Relaxed structures: amorphous C79H21 at 2.713 g/cm³

A learned potential made each cell by melting and quenching, and DFT then relaxed it at 0 K.

A cell of the glass, at a fixed density (C91H24), relaxed in r2SCAN+rVV10:
115
Lattice="8.81 0 0 0 8.81 0 0 0 8.81" pbc="T T T"
C 2.776 2.703 0.027
C 3.342 8.61 0.021
C 1.106 4.88 0.077
C 5.017 4.136 0.202
C 8.267 2.967 0.342
C 7.637 6.663 0.345
H 4.022 0.476 0.537
C 7.008 2.158 0.534
C 7.512 0.73 0.64
C 6.305 7.353 0.625
C 6.028 4.982 0.843
H 2.699 8.262 0.837
C 4.066 6.514 0.885
C 4.836 3.077 1.03
C 3.62 2.529 1.143
C 2.852 5.946 1.077
H 0.493 8.474 1.116
C 1.132 1.597 1.343
C 1.327 4.182 1.28
C 6.575 8.6 1.32
C 0.032 0.591 1.42
C 5.455 6.346 1.388
C 0.482 3.003 1.606
C 6.071 2.717 1.72
C 8.266 6.445 1.7
H 8.545 5.419 1.834
H 0.413 6.954 1.828
C 6.518 4.155 2.096
C 2.248 5.024 2.055
H 7.579 4.219 2.231
C 3.334 1.964 2.406
H 3.85 8.192 2.409
C 5.84 0.23 2.506
C 2.126 1.332 2.458
C 7.167 8.34 2.689
C 8.364 0.378 2.802
C 5.795 1.699 2.827
C 5.897 6.322 2.823
C 7.355 6.864 2.858
C 8.808 2.827 3.123
H 4.757 4.638 3.142
C 4.641 8.376 3.131
C 5.813 4.901 3.233
H 2.702 7.1 3.333
C 8.065 1.689 3.389
C 2.261 5.127 3.412
C 1.827 0.468 3.523
C 4.434 1.902 3.499
H 2.278 3.143 3.55
C 0.657 8.599 3.573
H 8.794 5.587 3.754
C 5.108 7.149 3.823
C 6.792 1.97 3.887
C 4.224 0.579 4.14
C 2.68 6.355 4.133
C 8.165 6.414 4.095
C 1.847 3.91 4.187
C 0.428 3.477 4.323
C 0.376 7.549 4.547
H 5.858 7.553 4.503
C 2.827 0.479 4.617
C 4.837 2.906 4.62
C 6.126 5.116 4.7
C 4.1 6.47 4.772
C 6.313 2.761 4.864
H 4.916 0.535 4.977
H 2.652 1.438 5.127
C 7.174 5.849 5.085
C 1.684 7.039 5.142
C 4.096 3.89 5.158
C 2.661 3.792 5.389
H 0.667 1.358 5.493
C 4.802 5.162 5.46
H 7.635 8.685 5.501
C 8.676 3.307 5.62
C 2.61 8.22 5.653
C 8.612 8.257 5.745
C 7.283 3.176 5.883
C 3.855 7.438 5.947
H 6.641 7.461 6.083
H 4.716 8.077 6.11
C 0.608 0.594 6.267
C 7.12 6.518 6.369
H 5.919 0.947 6.514
C 1.228 6.534 6.468
C 2.221 3.507 6.619
C 1.952 0.175 6.757
H 4.59 2.04 6.835
C 8.546 7.115 6.75
C 0.754 3.362 6.906
C 4.742 5.447 6.976
H 0.171 5.335 7.05
C 3.658 6.604 7.168
C 5.389 1.475 7.314
C 6.996 3.306 7.276
C 8.657 1.062 7.411
C 2.204 6.318 7.402
C 6.122 6.067 7.466
H 5.967 8.22 7.535
C 3.153 3.487 7.735
C 0.283 4.535 7.72
C 4.284 4.32 7.86
C 2.346 0.526 7.992
H 4.949 0.774 7.988
C 0.408 2.275 7.997
C 6.338 2.358 7.972
C 5.637 7.396 8.136
C 7.993 0.195 8.167
C 7.801 4.14 8.228
C 8.42 7.565 8.176
C 4.144 7.341 8.41
C 6.991 5.384 8.601
H 0.634 7.589 8.555
C 1.668 1.722 8.723
C 1.965 5.924 8.742

A cell of the glass, at a fixed density (C91H24), relaxed in r2SCAN+rVV10:
115
Lattice="8.81 0 0 0 8.81 0 0 0 8.81" pbc="T T T"
C 1.675 1.283 0.004
C 0.447 1.935 0.028
C 6.066 3.162 0.027
C 7.906 1.41 0.096
C 4.054 4.27 0.073
C 0.548 3.261 0.355
C 1.114 5.928 0.745
C 3.74 6.406 0.69
C 3.959 1.365 0.769
C 2.655 1.804 0.894
C 0.68 7.402 0.969
H 1.544 8.032 1.083
C 4.451 5.149 1.162
C 6.506 3.752 1.278
C 6.973 6.064 1.416
C 6.213 8.432 1.424
C 1.292 3.65 1.458
C 7.555 1.617 1.584
H 5.221 8.015 1.567
C 4.875 1.722 1.742
C 5.88 5.055 1.742
H 7.878 5.518 1.67
H 3.383 8.332 1.669
C 1.371 4.985 1.849
C 3.311 7.261 1.808
C 2.265 2.735 1.859
C 6.222 1.017 2.011
C 7.438 3.048 1.987
H 3.881 4.824 1.993
H 8.32 1.094 2.146
C 7.148 7.436 2.108
C 8.636 7.651 2.096
C 4.437 2.624 2.711
C 3.17 3.133 2.818
H 5.734 5.019 2.818
C 2.563 6.802 2.833
C 2.194 5.361 2.881
H 2.018 1.032 3.088
H 3.486 0.183 3.196
H 0.491 1.56 3.336
H 5.149 3.147 3.291
C 0.339 7.764 3.325
C 7.806 3.233 3.434
H 4.784 7.216 3.37
C 6.05 1.21 3.496
C 2.988 4.368 3.505
H 7.219 5.353 3.627
C 6.869 7.445 3.569
C 2.542 0.328 3.708
C 1.809 7.777 3.703
C 7.933 4.617 3.927
C 0.107 2.24 4.081
C 5.5 7.664 4.056
C 5.341 0.355 4.243
C 6.664 2.396 4.197
C 8.029 7.638 4.243
H 7.755 0.564 4.334
C 3.948 4.853 4.377
H 3.795 5.9 4.457
H 1.814 7.372 4.7
C 7.768 1.549 4.811
C 0.06 4.944 4.827
C 2.953 0.953 5.005
C 1.179 2.726 4.986
C 5.072 4.485 5.047
C 4.591 0.957 5.319
C 5.817 3.177 5.265
C 0.979 4.01 5.345
H 3.161 6.889 5.32
C 5.289 7.088 5.429
H 1.073 0.191 5.588
C 2.326 2.118 5.567
C 5.699 5.659 5.614
C 8.445 7.406 5.609
C 0.313 6.129 5.66
H 6.644 3.485 5.883
C 3.905 7.439 5.855
C 3.644 0.089 5.974
C 5.183 2.081 6.121
H 5.948 7.654 6.102
C 7.523 1.22 6.195
C 1.742 4.628 6.304
C 6.82 5.522 6.306
C 0.48 8.437 6.288
C 1.523 5.949 6.427
H 7.098 4.55 6.649
C 7.856 6.463 6.572
C 2.944 2.723 6.708
C 8.244 0.401 6.902
C 6.32 1.525 6.881
C 2.492 3.919 7.174
C 4.256 2.391 7.288
C 3.577 7.381 7.301
C 3.401 0.089 7.493
H 8.115 3.752 7.54
C 2.156 6.792 7.463
C 1.211 7.993 7.538
H 4.674 5.757 7.773
C 2.049 0.282 7.966
C 8.184 6.5 8.019
C 5.771 0.798 8.056
C 4.341 1.031 8.181
C 4.857 3.381 8.244
C 4.544 6.752 8.2
C 7.889 0.023 8.31
C 6.678 2.015 8.286
C 2.887 4.6 8.315
C 5.923 7.181 8.285
C 8.69 4.148 8.353
H 6.573 5.228 8.367
C 0.172 5.42 8.541
C 0.066 7.739 8.489
C 2.415 5.942 8.739
C 6.878 6.197 8.728
C 6.429 8.475 8.656

A cell of the glass, at a fixed density (C90H24), relaxed in r2SCAN+rVV10:
114
Lattice="8.7783 0 0 0 8.7783 0 0 0 8.7783" pbc="T T T"
C 4.817 6.396 0.072
H 0.267 7.236 0.1
H 1.757 8.062 0.232
C 5.176 1.508 0.336
C 2.446 3.412 0.425
C 3.905 4.028 0.376
C 2.287 5.926 0.461
H 0.678 0.364 0.718
C 6.098 6.054 0.742
C 3.67 5.535 0.82
C 5.243 0.123 0.914
C 2.294 7.391 0.882
H 3.296 7.773 0.9
C 5.949 2.655 1.095
C 7.568 0.946 1.339
C 4.848 3.504 1.413
C 8.63 5.424 1.412
C 1.34 5.192 1.511
H 5.815 5.314 1.469
C 6.9 7.193 1.478
H 4.375 0.073 1.575
C 0.206 0.441 1.704
C 8.194 6.859 1.74
C 1.846 3.765 1.768
C 6.497 8.651 1.76
H 3.004 1.922 2.041
H 6.792 4.597 1.993
C 7.077 2.236 2.069
C 0.716 2.853 2.147
C 8.203 3.211 2.195
C 1.764 7.343 2.317
C 0.344 7.805 2.251
C 7.797 4.59 2.355
C 0.985 1.448 2.534
C 3.309 5.551 2.507
C 4.479 3.522 2.683
C 1.84 5.916 2.655
H 4.809 7.046 2.687
C 2.48 1.442 2.863
C 3.171 4.115 2.892
C 3.338 0.282 3.216
C 3.975 6.647 3.267
C 2.828 7.741 3.308
C 6.517 0.35 3.359
C 6.411 1.924 3.385
H 0.475 1.351 3.49
H 7.534 0.078 3.659
C 5.167 2.73 3.692
C 7.62 5.145 3.761
C 1.079 5.509 3.893
C 4.318 0.58 4.054
C 2.706 2.198 4.208
C 8.571 6.218 4.157
C 2.676 3.771 4.269
C 4.155 1.934 4.492
C 1.337 4.33 4.505
C 5.56 8.683 4.46
C 6.272 3.121 4.647
C 4.523 6.421 4.628
C 6.919 4.453 4.707
C 2.236 7.786 4.684
H 8.509 3.004 4.773
H 1.792 6.829 4.888
C 1.325 0.111 5.066
C 1.771 1.426 5.15
C 5.326 7.383 5.085
C 8.268 7.137 5.249
H 5.98 0.474 5.282
C 0.465 3.505 5.411
H 3.072 7.856 5.381
C 3.525 4.307 5.477
C 4.264 5.428 5.64
C 0.063 8.381 5.617
C 4.397 2.152 5.923
C 5.856 2.564 6.046
C 1.183 2.343 6.112
C 7.219 4.936 6.097
H 6.476 1.695 6.228
H 1.148 6.415 6.168
C 7.296 6.459 6.158
H 0.424 5.209 6.398
C 5.897 7.033 6.372
C 3.557 3.305 6.537
C 8.601 4.345 6.477
C 8.347 0.418 6.69
H 3.22 0.514 6.707
H 4.975 0.397 6.832
C 4.145 1.067 6.892
C 5.124 5.792 6.931
C 0.205 1.691 6.954
C 2.22 2.89 7.099
C 1.282 6.552 7.214
C 6.242 4.756 7.259
H 1.822 7.506 7.277
C 5.828 3.309 7.418
H 3.088 5.524 7.364
C 7.308 0.299 7.576
C 7.442 6.732 7.627
C 6.376 7.889 7.628
C 4.37 3.355 7.813
C 2.122 5.5 7.826
C 8.542 2.36 8.031
C 0.125 3.903 7.963
C 1.669 4.032 7.981
H 4.244 8.193 7.964
C 0.062 6.551 8.082
C 4.046 1.871 8.21
C 2.591 2.091 8.436
C 6.94 5.504 8.372
C 6.298 2.324 8.511
C 7.479 1.451 8.586
C 5.082 7.872 8.56
H 1.974 1.241 8.691
C 8.352 5.151 8.728

A cell of the glass, at a fixed density (C91H24), relaxed in r2SCAN+rVV10:
115
Lattice="8.81 0 0 0 8.81 0 0 0 8.81" pbc="T T T"
C 6.305 1.764 0.083
H 6.422 2.834 0.146
C 2.601 1.864 0.246
C 6.922 7.726 0.317
C 7.185 6.226 0.407
C 3.933 1.466 0.749
C 5.857 5.436 0.668
C 0.246 1.455 0.919
C 2.362 8.477 1.038
C 3.736 0.078 1.079
C 1.672 1.161 1.276
H 1.441 3.326 1.372
C 6.192 8.51 1.396
C 6.602 1.26 1.461
C 8.327 4.254 1.483
C 4.766 8.168 1.515
H 4.991 3.783 1.568
H 8.342 8.334 1.641
C 8.083 1.445 1.839
C 7.692 5.6 1.786
H 7.678 3.508 1.935
C 0.929 4.008 2.037
C 1.098 6.469 2.035
C 4.271 1.91 2.142
C 1.741 5.224 2.065
C 6.244 5.49 2.167
C 2.035 7.585 2.214
C 8.611 6.548 2.331
C 4.927 3.185 2.445
C 4.546 7.186 2.423
C 5.728 1.896 2.506
C 2.967 5.393 2.584
C 8.106 7.86 2.592
H 6.063 4.614 2.744
C 6.631 7.95 2.704
C 1.98 1.178 2.804
C 3.236 6.834 2.837
C 5.836 6.675 2.954
C 3.362 1.469 3.16
C 8.504 1.338 3.272
C 1.554 8.546 3.284
C 1.039 3.44 3.456
C 0.039 8.681 3.533
C 1.02 1.962 3.64
C 4.469 3.816 3.701
C 3.528 4.732 3.716
H 2.032 3.693 3.799
C 6.079 8.733 3.84
C 6.107 1.395 3.872
H 8.691 5.1 4.201
C 7.515 1.817 4.294
C 0.059 4.044 4.419
C 5.974 6.541 4.433
C 3.122 6.973 4.411
C 3.746 1.498 4.454
C 7.568 3.328 4.507
C 2.027 7.909 4.51
C 6.466 4.032 4.78
H 4.05 7.382 4.814
C 5.121 1.875 4.894
H 1.874 5.312 4.907
C 2.951 5.481 4.909
C 5.87 7.939 4.916
C 5.114 3.421 4.96
H 7.737 7.614 5.013
C 8.507 8.357 4.966
C 1.406 1.617 5.103
C 6.296 5.456 5.134
H 0.546 3.99 5.395
H 0.727 6.561 5.401
C 0.955 7.633 5.412
C 7.974 0.962 5.526
C 2.784 1.379 5.466
C 0.488 1.341 6.026
C 5.493 1.251 6.179
C 4.531 4.119 6.186
C 3.54 5.025 6.191
C 5.862 8.597 6.218
H 8.329 5.105 6.256
H 1.316 7.78 6.406
C 6.892 0.923 6.546
C 6.298 5.564 6.612
H 7.957 6.772 6.558
H 1.84 3.417 6.701
C 3.174 1.23 6.776
H 3.658 7.457 6.806
H 8.434 3.309 6.933
C 7.74 5.762 6.875
H 5.719 6.423 6.924
H 5.488 8.109 7.096
C 4.512 1.423 7.218
C 5.573 4.365 7.238
H 6.239 3.503 7.276
C 0.775 0.919 7.434
C 3.077 5.541 7.579
C 1.517 3.75 7.7
C 2.247 0.875 7.821
C 1.66 5.227 7.764
C 3.435 7.065 7.802
C 0.1 3.25 7.922
C 0.149 8.407 7.86
C 7.325 1.144 8.009
C 0.764 6.097 8.244
C 1.046 7.478 8.174
C 8.725 1.793 8.296
C 8.173 5.614 8.275
C 7.642 8.526 8.327
H 4.362 7.114 8.37
C 2.365 8.054 8.361
C 4.917 1.537 8.496
C 2.666 3.339 8.599
C 3.604 4.357 8.588
C 5.063 4.688 8.643
H 7.129 3.941 8.66
C 8.156 4.19 8.778

A cell of the glass, at a fixed density (C90H24), relaxed in r2SCAN+rVV10:
114
Lattice="8.7783 0 0 0 8.7783 0 0 0 8.7783" pbc="T T T"
H 2.903 1.522 0.016
H 5.424 1.194 0.077
C 7.265 3.39 0.098
H 7.119 0.809 0.222
C 4.923 4.067 0.165
C 0.441 0.771 0.345
C 3.529 3.568 0.279
C 7.618 4.785 0.582
C 0.177 5.258 0.62
C 0.841 2.276 0.763
C 5.261 5.24 0.77
C 6.61 5.645 0.915
C 4.237 6.324 0.919
H 7.239 2.722 0.96
C 2.85 5.797 1.096
C 1.893 6.974 1.12
C 0.497 6.463 1.162
C 6.88 7.132 1.177
H 8.775 2.607 1.359
C 0.097 0.057 1.635
C 3.385 3.001 1.672
C 4.559 7.524 1.723
C 1.957 2.425 1.797
C 8.295 7.391 1.768
H 1.679 4.405 1.921
C 5.837 7.876 1.913
H 8.093 0.701 2.014
C 4.323 1.92 2.105
C 3.505 8.321 2.198
C 2.49 4.995 2.321
C 2.214 7.728 2.408
C 3.469 0.848 2.477
C 1.18 0.061 2.667
C 2.032 1.282 2.739
C 5.538 2.25 2.697
C 3.476 4.009 2.801
C 5.755 3.611 3.105
C 6.469 1.261 3.203
C 4.741 4.616 3.166
C 6.074 8.595 3.174
C 1.699 2.648 3.347
C 1.868 5.622 3.443
C 8.274 7.273 3.392
C 8.037 2.996 3.647
C 6.999 3.945 3.557
H 5.09 8.579 3.644
C 0.537 3.489 3.674
C 7.647 1.62 3.808
C 0.727 4.94 3.803
C 7.198 5.281 3.833
C 8.425 5.826 3.843
C 4.834 5.889 3.756
C 2.366 6.935 3.829
C 0.465 8.387 3.935
C 2.899 3.254 4.016
C 6.913 7.628 3.991
C 6.188 6.249 4.24
H 3.982 1.382 4.284
C 3.812 6.737 4.364
C 8.331 0.594 4.738
H 2.589 4.014 4.734
C 1.572 7.816 4.689
C 3.501 2.154 4.881
H 6.241 2.567 4.925
H 5.346 0.473 5.194
H 2.621 1.632 5.239
C 7.295 8.389 5.253
H 4.697 4.6 5.486
C 4.113 7.316 5.611
H 0.569 2.135 5.746
H 8.068 3.476 5.683
C 6.148 6.146 5.811
C 6.053 0.087 5.908
C 5.862 2.512 5.91
C 1.948 8.277 5.903
C 4.405 2.323 6.011
C 0.129 1.194 6.073
H 0.235 7.462 6.086
C 5.379 4.929 6.264
H 1.536 5.027 6.331
C 7.5 6.206 6.31
C 5.44 7.438 6.297
C 7.982 7.564 6.331
C 3.127 7.799 6.448
C 7.728 3.871 6.636
H 1.862 1.957 6.683
H 2.288 3.596 6.708
C 6.21 3.757 6.713
C 8.257 5.214 6.724
C 1.189 0.323 6.762
C 6.385 1.376 6.773
H 4.733 5.229 7.086
C 0.877 5.364 7.14
C 7.852 1.54 7.178
C 4.219 2.011 7.299
C 1.991 2.767 7.341
H 1.145 6.398 7.307
C 8.188 2.952 7.73
H 3.045 5.179 7.829
C 5.497 7.284 7.786
C 3.182 7.525 7.81
C 7.847 7.944 7.813
C 5.506 1.809 7.958
C 1.354 0.107 8.16
C 3.14 2.375 8.157
C 0.838 3.118 8.242
C 5.935 3.287 8.219
H 8.669 7.384 8.245
C 7.951 0.618 8.33
C 4.31 6.983 8.385
C 1.137 4.597 8.462
C 6.679 7.402 8.464
C 2.133 7.847 8.661
C 2.627 4.792 8.756
